Relaxed structures from a DFT study of interstitial H in amorphous In-Ga-Zn oxide (In:Ga:Zn = 1:1:4)

They can include metastable forms and reference structures, such as a clean host or a free molecule. Learned potentials proposed many of the starting structures, and made any amorphous part.

A periodic cell (Ga12HIn12O84Zn48, charge +1), relaxed in r2SCAN:
157
Lattice="12.4919 0 0 0 12.4919 0 0 0 12.4919" pbc="T T T"
Ga 2.461 2.032 0.144
Zn 0.58 7.028 0.135
O 2.87 4.697 0.163
O 1.909 0.284 0.274
O 6.424 4.423 0.322
Zn 5.427 10.848 0.254
O 5.74 0.31 0.425
O 9.662 5.906 0.354
In 7.459 6.226 0.424
O 5.374 7.469 0.412
Zn 3.805 6.439 0.46
O 8.434 2.099 0.73
O 11.281 0.882 0.832
O 9.636 8.967 0.991
O 8.49 11.7 1.111
Zn 11.591 9.623 1.406
Zn 2.729 11.302 1.375
Ga 7.321 3.306 1.532
Zn 0.389 0.246 1.613
O 3.253 2.418 1.799
O 0.823 10.804 1.844
Ga 3.023 4.233 1.942
In 9.638 0.777 2.029
Zn 4.921 1.182 1.962
O 0.18 6.684 2.034
Zn 10.2 5.271 2.115
Zn 5.563 8.335 2.137
O 5.7 10.269 2.108
O 7.313 7.324 2.191
O 3.746 5.942 2.384
Ga 8.881 8.26 2.523
O 6.037 2.576 2.639
O 8.322 4.476 2.57
Zn 7.467 11.061 2.6
O 3.6 12.413 2.754
O 0.733 1.446 3.188
O 1.735 4.398 3.246
In 1.857 6.624 3.224
O 9.74 6.834 3.232
O 10.695 11.837 3.157
O 11.586 9.15 3.319
O 2.163 8.703 3.421
Ga 0.801 9.897 3.485
Zn 0.166 3.272 3.574
O 11.03 4.263 3.637
Zn 11.554 7.211 3.641
O 8.401 9.659 3.634
Zn 4.918 11.308 3.632
Zn 2.652 1.397 3.741
Zn 7.668 5.936 3.743
O 8.997 1.716 3.769
O 6.627 12.281 3.871
Zn 9.223 3.561 4.136
Zn 4.733 6.336 4.109
O 5.051 8.258 4.054
Zn 12.095 0.164 4.152
Zn 10.185 10.341 4.208
Ga 5.729 3.255 4.339
O 6.013 5.03 4.436
Ga 7.711 0.886 4.841
O 3.955 2.839 4.762
Zn 6.803 8.935 4.771
Zn 3.42 8.941 4.91
O 0.678 11.067 4.853
O 2.911 6.245 5.006
O 7.504 7.248 5.114
Zn 2.526 4.231 5.203
O 3.966 10.836 5.28
O 6.906 2.424 5.508
O 0.562 3.685 5.638
O 11.75 6.883 5.554
O 2.328 1.022 5.741
O 9.097 4.754 5.766
O 11.734 0.675 5.945
Zn 2.225 11.593 5.912
In 11.24 4.809 5.966
O 8.798 0.023 6.088
O 10.455 9.935 6.133
O 6.79 10.157 6.215
Zn 4.016 1.713 6.427
Zn 0.702 1.885 6.409
O 2.382 8.492 6.477
H 5.234 6.78 6.599
Ga 5.268 11.026 6.618
Ga 11.04 8.204 6.662
Zn 11.883 11.227 6.677
In 8.029 6.384 6.808
Zn 8.549 10.72 6.812
Ga 10.156 0.97 6.915
Zn 8.075 3.33 6.937
Ga 2.777 6.707 6.861
O 5.199 0.305 7.119
O 2.966 4.79 7.142
O 10.177 2.782 7.16
O 4.641 6.922 7.351
O 9.653 7.439 7.572
O 1.157 11.238 7.567
O 6.844 4.82 7.692
Zn 4.84 4.494 7.956
Zn 1.352 4.2 8.082
O 11.987 4.962 8.061
O 4.435 10.161 8.061
O 7.766 1.865 8.221
O 4.478 2.56 8.197
O 12.106 8.543 8.169
In 1.631 9.268 8.234
O 10.881 12.351 8.242
O 0.664 2.218 8.38
Zn 5.346 8.482 8.441
O 7.119 7.59 8.497
Ga 6.009 1.474 8.585
Zn 11.357 3.121 8.675
O 1.881 7 8.651
O 8.374 10.417 8.723
Zn 0.608 0.22 8.817
Zn 3.932 11.803 8.879
In 12.152 6.71 9.258
In 8.94 8.458 9.368
O 2.583 0.407 9.58
Zn 2.93 2.398 9.56
In 7.053 5.748 9.658
Zn 9.854 11.616 9.651
O 5.609 12.421 9.699
O 2.275 4.303 9.813
Zn 7.16 11.322 9.95
O 5.045 5.149 9.962
In 3.238 6.244 10.085
In 8.469 2.407 10.165
O 8.601 4.511 10.233
O 4.405 8.115 10.15
O 1.538 9.899 10.246
O 10.304 7.12 10.256
O 10.603 2.74 10.409
O 6.357 2.399 10.454
O 12.418 12.114 10.63
O 8.527 0.26 10.671
O 10.07 10.005 10.769
Zn 12.089 10.085 10.88
Zn 10.217 5.154 11.071
O 7.573 7.259 11.102
Zn 1.973 11.739 11.086
Zn 5.157 0.996 11.246
O 12.303 5.719 11.193
Zn 5.976 8.41 11.297
Zn 2.985 9.015 11.29
O 3.792 2.333 11.394
Zn 5.238 3.764 11.383
In 11.793 1.442 11.463
Zn 1.236 4.455 11.476
O 6.869 10.16 11.542
O 2.375 7.239 11.828
O 0.853 2.691 12.054
Zn 10.36 7.7 12.126
O 12.107 8.703 12.288
Zn 8.787 10.292 12.273
O 3.55 10.578 12.254
Zn 7.635 0.522 12.408

A periodic cell (Ga12HIn12O84Zn48, charge +1), relaxed in HSE06:
157
Lattice="12.4919 0 0 0 12.4919 0 0 0 12.4919" pbc="T T T"
Ga 2.455 2.05 0.137
Zn 0.585 7.042 0.131
O 2.828 4.71 0.179
O 1.911 0.301 0.277
O 6.44 4.42 0.33
Zn 5.422 10.858 0.257
O 5.737 0.319 0.414
O 9.638 5.925 0.354
In 7.438 6.227 0.43
O 5.364 7.468 0.426
Zn 3.785 6.449 0.472
O 11.279 0.89 0.831
O 8.44 2.095 0.757
O 9.627 8.976 0.987
O 8.491 11.707 1.117
Zn 11.589 9.628 1.406
Zn 2.725 11.317 1.372
Ga 7.327 3.304 1.545
Zn 0.391 0.261 1.612
O 3.243 2.435 1.789
Zn 4.91 1.203 1.941
Ga 3 4.243 1.944
O 0.826 10.813 1.851
In 9.645 0.77 2.029
O 0.217 6.699 2.043
Zn 10.171 5.268 2.113
Zn 5.565 8.345 2.143
O 5.697 10.277 2.111
O 7.313 7.318 2.188
O 3.732 5.943 2.388
Ga 8.877 8.255 2.509
O 6.036 2.578 2.638
O 8.323 4.466 2.588
Zn 7.466 11.057 2.604
O 3.607 12.428 2.751
O 0.725 1.449 3.196
In 1.871 6.634 3.235
O 9.742 6.842 3.217
O 10.699 11.841 3.159
O 1.738 4.408 3.263
O 11.593 9.153 3.311
O 2.156 8.705 3.443
Ga 0.801 9.902 3.482
Zn 0.17 3.284 3.579
O 11.034 4.271 3.634
Zn 11.552 7.213 3.624
O 8.405 9.646 3.624
Zn 4.926 11.335 3.635
Zn 2.647 1.396 3.743
Zn 7.654 5.935 3.741
O 9.015 1.708 3.765
O 6.643 12.283 3.877
Zn 9.244 3.553 4.141
Zn 4.725 6.334 4.113
O 5.057 8.252 4.06
Zn 12.096 0.16 4.163
Zn 10.188 10.332 4.197
Ga 5.732 3.252 4.336
O 6.002 5.024 4.421
Ga 7.728 0.89 4.834
O 3.963 2.84 4.771
Zn 6.819 8.915 4.78
Zn 3.425 8.945 4.917
O 0.679 11.062 4.852
O 2.906 6.254 5.015
O 7.503 7.224 5.133
Zn 2.529 4.237 5.208
O 3.972 10.84 5.28
O 6.923 2.428 5.492
O 11.747 6.887 5.544
O 0.552 3.693 5.646
O 2.328 1.023 5.743
O 9.13 4.752 5.784
Zn 2.221 11.594 5.91
O 11.738 0.67 5.954
In 11.255 4.83 5.959
O 8.799 0.027 6.088
O 10.464 9.926 6.125
O 6.796 10.169 6.193
Zn 4.017 1.71 6.427
Zn 0.699 1.889 6.406
O 2.414 8.492 6.508
H 5.249 6.767 6.607
Ga 5.276 11.021 6.613
Ga 11.038 8.201 6.653
Zn 11.883 11.225 6.684
In 8.048 6.369 6.812
Zn 8.545 10.726 6.813
Ga 10.161 0.953 6.918
Zn 8.081 3.321 6.941
Ga 2.789 6.706 6.872
O 5.184 0.295 7.13
O 2.964 4.794 7.144
O 10.16 2.754 7.172
O 4.654 6.903 7.352
O 9.648 7.449 7.558
O 1.16 11.222 7.57
O 6.859 4.824 7.692
Zn 4.844 4.493 7.966
Zn 1.348 4.21 8.088
O 11.979 4.964 8.06
O 4.478 10.163 8.063
O 7.747 1.859 8.224
O 4.482 2.559 8.201
O 12.108 8.511 8.16
In 1.609 9.253 8.233
O 10.873 12.323 8.235
O 0.674 2.218 8.376
Zn 5.347 8.464 8.441
O 7.135 7.575 8.506
Ga 6.001 1.471 8.589
Zn 11.357 3.106 8.664
O 1.879 6.99 8.654
O 8.363 10.407 8.723
Zn 0.629 0.212 8.824
Zn 3.951 11.808 8.863
In 12.144 6.699 9.255
In 8.941 8.461 9.341
O 2.594 0.399 9.584
Zn 2.933 2.4 9.565
Zn 9.834 11.613 9.648
In 7.061 5.738 9.653
O 5.611 12.431 9.702
O 2.276 4.315 9.816
O 5.05 5.16 9.964
Zn 7.15 11.317 9.961
In 8.47 2.394 10.143
In 3.236 6.247 10.082
O 4.407 8.103 10.149
O 8.605 4.495 10.208
O 10.293 7.134 10.24
O 1.534 9.892 10.23
O 10.591 2.668 10.379
O 6.371 2.399 10.462
O 12.426 12.119 10.636
O 8.511 0.253 10.673
O 10.063 10.001 10.763
Zn 12.087 10.09 10.876
Zn 10.174 5.2 11.071
O 7.555 7.222 11.109
Zn 1.979 11.742 11.091
Zn 5.153 1.009 11.241
O 12.291 5.735 11.183
Zn 5.976 8.388 11.305
Zn 2.986 9.019 11.272
O 3.792 2.349 11.397
Zn 5.263 3.767 11.375
In 11.79 1.434 11.467
Zn 1.219 4.457 11.467
O 6.856 10.15 11.545
O 2.381 7.239 11.815
O 0.845 2.685 12.032
Zn 10.347 7.724 12.111
O 12.1 8.709 12.289
Zn 8.774 10.299 12.27
O 3.54 10.582 12.252
Zn 7.639 0.535 12.421

A periodic cell (Ga12HIn12O84Zn48, charge -1), relaxed in r2SCAN:
157
Lattice="12.4919 0 0 0 12.4919 0 0 0 12.4919" pbc="T T T"
Zn 0.646 7.08 0.006
Ga 2.477 2.053 0.056
O 3.683 10.277 0.097
O 2.685 4.684 0.221
O 2.074 0.245 0.261
O 9.638 5.894 0.331
In 7.448 6.225 0.381
Zn 3.753 6.365 0.399
O 5.333 7.409 0.422
Zn 5.493 10.842 0.355
O 5.719 0.275 0.495
O 6.396 4.463 0.499
O 11.363 1.012 0.865
O 8.542 2.201 0.915
O 9.607 9.022 0.889
O 8.45 11.818 0.991
Zn 11.627 9.654 1.33
Zn 2.794 11.263 1.434
Zn 0.478 0.29 1.52
Ga 7.326 3.334 1.639
O 3.221 2.413 1.764
O 0.85 10.837 1.829
O 0.359 6.8 1.93
In 9.684 0.813 2.026
Zn 4.905 1.192 1.979
Ga 2.985 4.224 1.965
Zn 10.13 5.215 2.062
Zn 5.52 8.308 2.121
O 7.309 7.332 2.159
O 5.78 10.234 2.213
O 3.767 5.916 2.395
Ga 8.88 8.286 2.419
Zn 7.506 11.151 2.538
O 6.016 2.584 2.694
O 8.308 4.488 2.695
O 3.619 12.404 2.835
O 9.789 6.874 3.071
O 10.729 11.843 3.082
O 0.764 1.446 3.156
In 1.927 6.682 3.233
O 11.612 9.18 3.246
O 1.719 4.437 3.289
Zn 11.609 7.203 3.4
Zn 0.143 3.255 3.507
O 11.027 4.249 3.504
O 8.422 9.698 3.514
Ga 0.809 9.943 3.471
O 2.171 8.752 3.572
Zn 2.663 1.4 3.747
Zn 7.664 5.992 3.737
Zn 4.976 11.321 3.694
O 9.089 1.693 3.847
O 6.657 12.362 3.81
Zn 12.096 0.191 4.111
O 5.079 8.215 4.061
Zn 10.179 10.351 4.1
Zn 9.272 3.549 4.178
Zn 4.725 6.311 4.198
Ga 5.738 3.292 4.379
O 6.053 5.065 4.513
O 3.952 2.864 4.737
Zn 6.849 8.899 4.664
Ga 7.718 0.922 4.849
O 0.687 11.121 4.833
Zn 3.484 8.914 5.008
O 2.916 6.341 5.065
O 7.785 7.33 5.071
Zn 2.445 4.238 5.178
O 11.767 6.861 5.31
O 3.992 10.834 5.363
O 6.96 2.486 5.522
O 0.449 3.627 5.539
O 2.305 1.046 5.752
O 9.22 4.752 5.797
O 11.682 0.683 5.904
In 11.316 4.904 5.896
Zn 2.239 11.608 5.923
O 10.37 10 6.017
O 6.843 10.223 5.998
O 8.708 0.075 6.169
Zn 3.955 1.787 6.423
Zn 0.65 1.887 6.387
Ga 11.162 8.278 6.388
Ga 5.37 11.045 6.611
Zn 11.883 11.204 6.642
H 0.123 8.857 6.681
Zn 8.573 10.688 6.703
O 5.318 0.371 6.85
In 8.178 6.421 6.787
O 2.911 8.535 6.813
Ga 10.15 0.918 6.942
Zn 8.101 3.318 6.992
O 2.81 4.65 7.039
Ga 2.854 6.623 6.962
O 10.016 2.682 7.353
O 9.917 7.538 7.514
O 1.155 11.232 7.55
O 7.014 4.853 7.691
Zn 4.969 4.543 7.912
O 4.5 6.482 7.855
O 11.968 5.036 8.015
Zn 1.303 4.194 8.133
O 4.567 2.605 8.161
O 10.865 12.229 8.201
Ga 5.941 1.297 8.348
O 0.535 2.227 8.322
Zn 5.272 8.238 8.299
In 1.588 9.241 8.286
O 5.067 10.219 8.26
O 7.621 1.914 8.365
O 7.247 7.602 8.402
O 1.745 6.934 8.59
O 8.28 10.479 8.634
Zn 11.33 3.225 8.659
Zn 0.618 0.247 8.788
Zn 3.765 11.501 9.143
O 12.255 8.866 9.199
In 12.124 6.764 9.32
In 9.02 8.507 9.299
O 2.566 0.52 9.502
Zn 6.603 10.8 9.547
Zn 3.031 2.438 9.574
In 7.058 5.83 9.638
Zn 9.632 11.678 9.594
O 5.51 12.46 9.625
O 2.328 4.299 9.798
In 3.369 6.215 9.911
O 2.439 10.259 9.979
In 8.551 2.506 10.149
O 5.177 5.015 10.117
O 4.523 8.062 10.125
O 10.21 7.03 10.237
O 8.466 4.556 10.392
O 10.697 3.098 10.475
O 12.399 12.014 10.614
O 9.852 10 10.695
Zn 11.853 10.035 10.69
O 9.337 0.642 10.864
Zn 1.85 11.862 11.049
O 6.727 2.134 11.139
Zn 10.24 5.058 11.095
O 7.568 7.32 11.104
O 12.319 5.726 11.21
Zn 5.171 0.891 11.265
Zn 3.161 8.997 11.295
In 11.482 1.358 11.369
O 3.908 2.344 11.395
Zn 1.166 4.363 11.412
Zn 5.967 8.405 11.358
O 6.77 10.211 11.436
Zn 5.479 3.651 11.471
O 2.43 7.228 11.674
O 0.864 2.504 11.787
Zn 10.325 7.692 12.078
O 12.086 8.746 12.208
Zn 8.67 10.358 12.21
Zn 7.663 0.789 12.359

A periodic cell (Ga12HIn12O84Zn48, charge -1), relaxed in HSE06:
157
Lattice="12.4919 0 0 0 12.4919 0 0 0 12.4919" pbc="T T T"
Zn 0.653 7.082 0.011
Ga 2.477 2.057 0.054
O 3.683 10.288 0.089
O 2.68 4.695 0.227
O 2.067 0.253 0.262
O 9.618 5.881 0.317
In 7.437 6.223 0.4
Zn 3.746 6.38 0.41
O 5.333 7.412 0.442
Zn 5.493 10.848 0.354
O 5.727 0.279 0.483
O 6.423 4.454 0.494
O 11.35 0.987 0.852
O 8.545 2.193 0.933
O 9.597 9.01 0.883
O 8.454 11.813 0.996
Zn 11.63 9.645 1.326
Zn 2.788 11.27 1.427
Zn 0.474 0.299 1.522
Ga 7.335 3.328 1.648
O 3.216 2.426 1.756
O 0.85 10.84 1.836
O 0.382 6.81 1.944
In 9.684 0.805 2.024
Zn 4.901 1.202 1.959
Ga 2.974 4.232 1.963
Zn 10.115 5.21 2.053
Zn 5.527 8.318 2.136
O 7.311 7.324 2.167
O 5.777 10.242 2.212
O 3.757 5.919 2.397
Ga 8.879 8.278 2.413
Zn 7.505 11.143 2.543
O 6.017 2.584 2.689
O 8.31 4.481 2.705
O 3.626 12.415 2.828
O 9.797 6.875 3.052
O 10.721 11.856 3.091
O 0.75 1.451 3.158
In 1.94 6.69 3.238
O 11.613 9.184 3.237
O 1.726 4.446 3.293
Zn 11.608 7.209 3.396
Zn 0.15 3.272 3.509
O 11.034 4.258 3.489
O 8.423 9.683 3.508
Ga 0.805 9.946 3.471
O 2.162 8.754 3.576
Zn 2.653 1.4 3.739
Zn 7.649 5.984 3.738
Zn 4.982 11.342 3.696
O 9.097 1.695 3.837
O 6.674 12.359 3.819
Zn 12.089 0.195 4.124
O 5.088 8.213 4.075
Zn 10.178 10.349 4.089
Zn 9.301 3.552 4.178
Zn 4.718 6.312 4.202
Ga 5.738 3.286 4.372
O 6.039 5.056 4.494
O 3.956 2.868 4.738
Zn 6.867 8.88 4.684
Ga 7.733 0.929 4.84
O 0.679 11.119 4.831
Zn 3.48 8.914 5.008
O 2.912 6.349 5.067
O 7.79 7.303 5.088
Zn 2.45 4.248 5.18
O 11.764 6.879 5.311
O 3.991 10.831 5.36
O 6.961 2.483 5.51
O 0.439 3.647 5.542
O 2.297 1.052 5.743
O 9.258 4.74 5.822
O 11.679 0.693 5.915
In 11.335 4.937 5.903
Zn 2.23 11.615 5.915
O 10.363 10.004 6.006
O 6.838 10.222 6.001
O 8.709 0.085 6.166
Zn 3.952 1.783 6.413
Zn 0.644 1.903 6.381
Ga 11.152 8.293 6.383
Ga 5.362 11.033 6.611
Zn 11.885 11.203 6.644
H 0.11 8.879 6.684
Zn 8.566 10.703 6.707
In 8.198 6.406 6.795
O 2.874 8.532 6.807
O 5.288 0.354 6.862
Ga 10.15 0.909 6.952
Zn 8.087 3.307 7.002
O 2.803 4.667 7.039
Ga 2.85 6.63 6.968
O 9.985 2.65 7.413
O 9.907 7.551 7.501
O 1.163 11.231 7.55
O 7.015 4.863 7.68
Zn 4.973 4.55 7.921
O 4.492 6.491 7.86
O 11.968 5.049 8.022
Zn 1.306 4.211 8.14
O 4.558 2.603 8.157
O 10.858 12.207 8.191
Ga 5.917 1.287 8.345
O 0.542 2.237 8.316
Zn 5.297 8.226 8.32
In 1.584 9.244 8.286
O 5.067 10.211 8.258
O 7.586 1.907 8.367
O 7.269 7.584 8.419
O 1.749 6.932 8.602
O 8.278 10.467 8.636
Zn 11.334 3.229 8.66
Zn 0.631 0.252 8.786
O 12.267 8.852 9.198
Zn 3.762 11.494 9.152
In 12.138 6.763 9.337
In 9.037 8.508 9.277
O 2.567 0.521 9.513
Zn 6.6 10.794 9.55
Zn 3.038 2.443 9.579
In 7.073 5.814 9.639
Zn 9.636 11.671 9.593
O 5.505 12.456 9.628
O 2.336 4.312 9.801
In 3.373 6.223 9.905
O 2.429 10.257 9.974
In 8.557 2.487 10.118
O 5.187 5.023 10.109
O 4.529 8.055 10.135
O 10.212 7.036 10.22
O 8.497 4.533 10.308
O 10.704 3.078 10.479
O 12.391 12.026 10.609
O 9.849 9.989 10.686
Zn 11.848 10.022 10.683
O 9.331 0.643 10.852
Zn 1.838 11.874 11.046
O 6.746 2.143 11.133
Zn 10.229 5.05 11.086
O 7.556 7.272 11.12
O 12.32 5.732 11.211
Zn 5.187 0.911 11.26
Zn 3.165 9.003 11.29
In 11.48 1.359 11.374
O 3.91 2.35 11.4
Zn 1.172 4.364 11.414
Zn 5.977 8.381 11.368
O 6.766 10.194 11.435
Zn 5.496 3.655 11.461
O 2.439 7.229 11.669
O 0.861 2.508 11.803
Zn 10.311 7.683 12.067
O 12.078 8.738 12.207
Zn 8.665 10.348 12.209
Zn 7.677 0.795 12.36

A periodic cell (Ga12In12O84Zn48), relaxed in r2SCAN:
156
Lattice="12.4919 0 0 0 12.4919 0 0 0 12.4919" pbc="T T T"
Ga 2.479 2.055 0.116
O 3.717 10.316 0.096
O 2.048 0.25 0.276
O 2.742 4.674 0.268
O 9.667 5.941 0.3
Zn 3.837 6.333 0.418
In 7.485 6.284 0.41
Zn 5.519 10.874 0.383
O 6.444 4.512 0.46
O 5.397 7.416 0.471
O 5.754 0.309 0.559
O 11.354 0.964 0.798
O 9.688 9.076 0.825
O 8.533 2.234 0.901
O 8.465 11.836 0.978
Zn 11.745 9.661 1.253
Zn 2.828 11.299 1.435
Zn 0.442 0.269 1.524
Ga 7.357 3.403 1.634
O 3.243 2.384 1.838
O 0.894 10.834 1.838
O 0.416 6.838 1.924
In 9.699 0.842 1.988
Ga 3.07 4.201 2.01
Zn 10.192 5.245 2.004
Zn 5.071 1.194 2.145
O 7.389 7.393 2.216
Zn 5.579 8.312 2.174
O 5.789 10.234 2.244
Ga 8.968 8.378 2.344
O 3.894 5.879 2.444
Zn 7.494 11.198 2.514
O 6.016 2.782 2.74
O 8.365 4.56 2.662
O 3.659 12.405 2.843
O 9.835 6.935 3.033
O 0.719 1.468 3.133
O 10.766 11.906 3.067
In 2.026 6.686 3.188
O 11.63 9.196 3.179
O 1.764 4.465 3.293
Zn 11.681 7.22 3.392
Zn 0.166 3.303 3.501
O 11.062 4.325 3.476
O 2.237 8.757 3.549
O 8.468 9.758 3.469
Ga 0.839 9.923 3.471
O 6.594 -0.001 3.691
Zn 2.62 1.37 3.653
Zn 4.975 11.29 3.722
O 9.089 1.739 3.788
Zn 7.958 6.133 3.772
Zn 12.117 0.201 4.146
Zn 9.316 3.578 4.14
Zn 10.239 10.419 4.062
Zn 4.81 6.297 4.244
O 5.23 8.207 4.158
Ga 5.865 3.496 4.451
O 6.337 5.284 4.685
Zn 6.998 8.923 4.657
Ga 7.71 0.97 4.773
O 4.097 3.091 4.854
O 0.652 11.069 4.858
Zn 3.54 8.897 5.007
O 2.992 6.362 5.057
Zn 2.471 4.272 5.189
O 8.333 7.573 5.23
O 11.567 6.998 5.347
O 3.973 10.83 5.371
O 7.004 2.517 5.521
O 0.431 3.679 5.522
O 2.345 1.102 5.653
O 9.193 4.774 5.75
O 11.727 0.668 5.941
In 11.299 4.964 5.911
Ga 10.137 8.028 5.943
O 6.832 10.29 5.944
Zn 2.214 11.649 5.893
O 8.718 0.087 6.046
O 10.287 9.897 5.967
Zn 0.672 1.93 6.344
Zn 4.019 1.819 6.361
Ga 5.348 11.05 6.622
O 2.768 8.53 6.743
Zn 8.536 10.777 6.734
Zn 11.831 11.108 6.696
In 7.926 6.259 6.788
O 5.308 0.376 6.87
Ga 10.145 0.903 6.887
Zn 8.089 3.24 7.028
Ga 2.817 6.641 6.969
O 2.75 4.693 7.065
O 9.998 2.664 7.322
O 1.149 11.229 7.526
O 9.723 7.33 7.578
O 6.9 4.726 7.733
O 4.448 6.503 7.876
Zn 4.846 4.53 7.952
O 11.957 5.034 7.998
O 10.696 12.089 8.089
O 4.529 2.586 8.19
Zn 1.28 4.182 8.178
O 0.52 2.221 8.291
Zn 5.238 8.243 8.346
In 1.626 9.263 8.318
O 5.016 10.215 8.256
Ga 5.908 1.292 8.393
O 7.618 1.831 8.382
O 7.119 7.527 8.389
Zn 11.305 3.22 8.629
O 1.726 6.98 8.633
O 8.194 10.419 8.622
Zn 0.704 0.27 8.75
O 12.18 8.922 8.956
In 12.075 6.81 9.222
Zn 3.753 11.5 9.184
In 8.925 8.442 9.287
O 2.571 0.525 9.528
Zn 3.039 2.443 9.622
Zn 6.561 10.798 9.574
Zn 9.551 11.66 9.575
In 6.999 5.789 9.683
O 5.481 12.452 9.673
O 2.322 4.301 9.822
In 3.331 6.239 9.944
O 2.409 10.261 10.021
In 8.544 2.503 10.148
O 5.119 5.016 10.154
O 10.226 7.057 10.224
O 4.509 8.081 10.169
O 8.506 4.565 10.301
O 10.702 3.096 10.452
Zn 11.823 10.036 10.536
O 12.388 12.036 10.514
O 9.832 9.975 10.638
O 9.32 0.631 10.845
Zn 10.257 5.09 11.05
O 6.708 2.153 11.126
O 7.567 7.331 11.081
Zn 1.812 11.879 11.067
O 12.341 5.756 11.162
Zn 5.168 0.888 11.326
In 11.504 1.365 11.324
Zn 3.157 9.009 11.348
O 3.902 2.336 11.444
Zn 1.174 4.382 11.448
Zn 5.968 8.423 11.383
Zn 5.449 3.651 11.508
O 6.776 10.224 11.459
O 2.478 7.223 11.742
O 0.875 2.527 11.829
Zn 10.376 7.739 12.026
O 12.153 8.786 12.096
Zn 8.704 10.407 12.171
Zn 7.666 0.813 12.351
Zn 0.657 7.085 12.463

A periodic cell (Ga12HIn12O84Zn48, charge +1), relaxed in r2SCAN:
157
Lattice="12.4919 0 0 0 12.4919 0 0 0 12.4919" pbc="T T T"
Zn 0.583 7.01 0.106
Ga 2.446 2.05 0.16
O 2.867 4.652 0.178
O 1.901 0.293 0.271
Zn 5.412 10.823 0.288
O 6.437 4.422 0.369
O 9.655 5.963 0.38
In 7.438 6.237 0.446
Zn 3.809 6.395 0.392
O 5.393 7.427 0.433
O 5.728 0.286 0.469
O 8.432 2.082 0.712
O 11.285 0.874 0.795
O 9.657 8.981 0.984
O 8.497 11.694 1.123
Zn 11.635 9.599 1.388
Zn 2.727 11.322 1.381
Ga 7.344 3.294 1.54
Zn 0.375 0.229 1.602
O 3.239 2.413 1.83
O 0.829 10.791 1.844
In 9.654 0.779 2.004
Zn 4.924 1.194 1.995
Ga 3.001 4.232 1.955
O 0.153 6.709 2.03
Zn 10.221 5.3 2.101
O 7.317 7.316 2.247
Zn 5.536 8.29 2.154
O 5.695 10.23 2.153
O 3.712 5.955 2.359
Ga 8.889 8.275 2.486
O 8.371 4.451 2.555
Zn 7.45 11.079 2.586
O 6.05 2.59 2.656
O 3.593 12.416 2.77
O 10.714 11.849 3.138
O 0.724 1.439 3.167
In 1.832 6.636 3.226
O 1.707 4.41 3.25
O 9.68 6.855 3.311
O 11.588 9.155 3.312
Zn 0.134 3.255 3.544
O 2.171 8.704 3.461
Ga 0.81 9.902 3.495
O 11.027 4.294 3.591
Zn 11.533 7.221 3.641
O 8.405 9.654 3.629
Zn 2.644 1.411 3.738
O 9.001 1.707 3.748
Zn 7.788 5.918 3.744
Zn 4.896 11.309 3.651
O 6.608 12.298 3.847
Zn 9.26 3.539 4.124
Zn 4.654 6.261 4.081
O 5.09 8.205 4.098
Zn 12.103 0.166 4.158
Zn 10.2 10.367 4.194
Ga 5.751 3.297 4.345
O 6.079 5.088 4.407
Zn 6.792 9.081 4.67
Ga 7.704 0.893 4.817
O 3.98 2.885 4.76
O 0.691 11.075 4.858
O 2.912 6.262 5.007
Zn 3.438 8.898 4.955
Zn 2.447 4.216 5.184
H 6.406 6.944 5.317
O 7.323 7.258 5.262
O 3.97 10.815 5.3
O 6.93 2.445 5.498
O 0.458 3.638 5.562
O 11.753 6.913 5.553
O 2.332 1.055 5.737
O 9.096 4.839 5.694
O 11.718 0.668 5.945
In 11.239 4.837 5.943
Zn 2.24 11.616 5.914
O 8.777 0.025 6.063
O 10.451 9.964 6.109
O 6.809 10.206 6.172
Zn 4.015 1.774 6.438
Zn 0.682 1.892 6.4
O 2.472 8.442 6.554
Ga 5.278 11.032 6.642
Ga 11.05 8.247 6.653
Zn 11.883 11.24 6.708
Zn 8.56 10.732 6.825
Ga 10.132 0.962 6.899
In 8.089 6.314 6.931
Ga 2.777 6.627 6.911
Zn 8.064 3.276 6.964
O 5.153 0.318 7.144
O 10.097 2.786 7.102
O 2.762 4.696 7.065
O 9.623 7.522 7.53
O 1.174 11.238 7.569
O 6.925 4.765 7.748
O 4.41 6.604 7.829
Zn 4.842 4.619 7.947
O 11.909 4.955 8.055
O 4.503 10.129 8.075
O 4.528 2.653 8.185
Zn 1.273 4.161 8.15
O 12.065 8.599 8.173
In 1.609 9.245 8.245
O 10.831 12.331 8.222
O 7.761 1.818 8.265
O 0.569 2.209 8.362
Zn 5.244 8.325 8.403
O 7.102 7.531 8.514
Ga 5.992 1.488 8.617
Zn 11.265 3.117 8.641
O 1.73 6.997 8.701
O 8.34 10.411 8.727
Zn 0.653 0.239 8.811
Zn 3.925 11.767 8.873
In 12.135 6.715 9.257
In 8.902 8.465 9.378
O 2.61 0.44 9.564
Zn 3.021 2.441 9.578
Zn 9.825 11.617 9.649
In 7.052 5.722 9.735
O 5.582 12.418 9.713
O 2.323 4.314 9.798
In 3.326 6.304 9.927
Zn 7.124 11.31 9.957
O 5.093 5.144 10.133
In 8.452 2.383 10.216
O 10.283 7.115 10.225
O 4.412 8.189 10.216
O 1.549 9.916 10.248
O 8.606 4.495 10.315
O 10.578 2.684 10.379
O 6.35 2.37 10.502
O 12.435 12.117 10.601
O 8.505 0.222 10.697
O 10.068 9.999 10.763
Zn 12.093 10.095 10.852
Zn 10.23 5.165 11.102
O 7.598 7.292 11.131
Zn 1.986 11.756 11.076
O 12.265 5.686 11.202
Zn 5.146 0.957 11.279
Zn 5.983 8.42 11.319
Zn 2.952 9 11.325
In 11.82 1.447 11.433
O 3.801 2.311 11.431
Zn 1.276 4.486 11.444
Zn 5.236 3.736 11.462
O 6.869 10.172 11.578
O 2.374 7.192 11.791
O 0.856 2.713 12.028
Zn 10.353 7.726 12.087
O 12.115 8.694 12.255
Zn 8.794 10.311 12.262
O 3.54 10.568 12.284
Zn 7.609 0.5 12.422
